Relaxed point defects in AlSI (Pca21)

Each is one defect in a periodic cell, named by the atoms that it adds and removes. Nearby atoms may have rearranged, and its site needn't be the most stable one. Unless it was free, the lattice is the bulk crystal's, which may come from another functional.

P in place of one S atom (Al16I16PS15, charge +1), relaxed in r2SCAN+rVV10:
48
Lattice="0 0 12.0969 -6.5118 -9.3635 6.0484 6.5118 -9.3635 6.0484" pbc="T T T"
I 0.212 -3.262 2.139
Al -0.688 -1.179 3.082
I -0.216 -5.993 5.365
S -0.557 -1.129 5.366
Al 0.531 -8.236 6.074
I 0.251 -12.676 8.313
S -2.707 -10.264 8.327
S 3.725 -10.148 8.338
I 3.176 -6.02 8.286
S 0.465 -8.546 8.352
I -2.995 -6.109 8.386
P -5.912 -8.634 8.498
I 0.245 -3.142 8.47
Al -0.54 -10.463 9.057
Al -3.635 -8.372 9.129
Al 2.606 -8.3 9.087
Al -0.599 -0.91 9.086
I -3.486 -12.605 11.38
I 2.962 -12.644 11.411
S -0.462 -10.217 11.354
S -3.661 -8.56 11.425
S 2.762 -8.528 11.365
I -0.184 -6.097 11.369
I -0.219 -15.271 11.484
Al -5.822 -8.721 12.007
Al 0.525 -17.503 12.148
Al 3.761 -10.434 12.148
Al 0.591 -8.321 12.099
Al -2.579 -10.451 12.161
S 3.75 -10.15 14.413
S -2.728 -10.142 14.422
S 0.518 -8.469 14.384
I 3.549 -6.084 14.356
I -3.05 -6.028 14.421
I 0.189 -12.562 14.451
Al -3.845 -8.257 15.099
Al 2.668 -8.266 15.13
Al -0.57 -10.319 15.165
I -0.21 -16.271 16.195
I -3.389 -12.617 17.409
I 3.149 -12.589 17.411
S -0.552 -10.102 17.43
S 5.942 -9.981 17.408
S -3.853 -8.495 17.397
S 2.678 -8.477 17.412
Al -2.711 -10.356 18.124
Al 3.799 -10.322 18.142
S 0.495 -17.788 20.293

P in place of one S atom (Al16I16PS15, atomic moments summing to 0.5 μB), loosely relaxed in r2SCAN+rVV10:
48
Lattice="0 0 12.0969 -6.5118 -9.3635 6.0484 6.5118 -9.3635 6.0484" pbc="T T T"
I 0.219 -3.218 2.237
Al -0.65 -1.045 3.055
I -0.184 -6.047 5.31
S -0.549 -0.991 5.349
Al 0.549 -8.286 6.05
I 0.18 -12.622 8.284
S 3.704 -10.25 8.333
S -2.737 -10.159 8.329
S 0.498 -8.519 8.333
I 3.414 -6.138 8.26
I -2.957 -6.06 8.411
I 0.214 -3.239 8.401
Al -0.587 -10.398 9.049
Al 2.658 -8.36 9.054
Al -3.784 -8.275 9.121
Al -0.597 -1.005 9.073
I -0.187 -15.342 11.294
S -0.506 -10.207 11.341
S 2.737 -8.558 11.34
I 2.977 -12.655 11.392
I -3.448 -12.645 11.37
S -3.737 -8.569 11.407
I -0.163 -6.094 11.402
Al 0.528 -17.571 12.08
Al -2.646 -10.434 12.113
Al 3.791 -10.438 12.107
Al -5.914 -8.506 12.055
Al 0.581 -8.342 12.09
I 3.488 -6.128 14.34
P 0.545 -17.91 14.402
I 0.178 -12.62 14.425
S -2.74 -10.187 14.39
S 3.757 -10.204 14.382
S 0.518 -8.54 14.374
I -3.069 -6.076 14.391
Al -0.592 -10.384 15.142
Al -3.849 -8.312 15.095
Al 2.672 -8.334 15.111
I -0.212 -15.738 17.054
I -3.435 -12.61 17.429
I 3.095 -12.642 17.401
S -0.564 -10.137 17.413
S 5.946 -10.09 17.386
S -3.821 -8.502 17.376
S 2.692 -8.549 17.39
Al -2.726 -10.351 18.145
Al 3.813 -10.397 18.14
S 0.498 -17.876 20.38
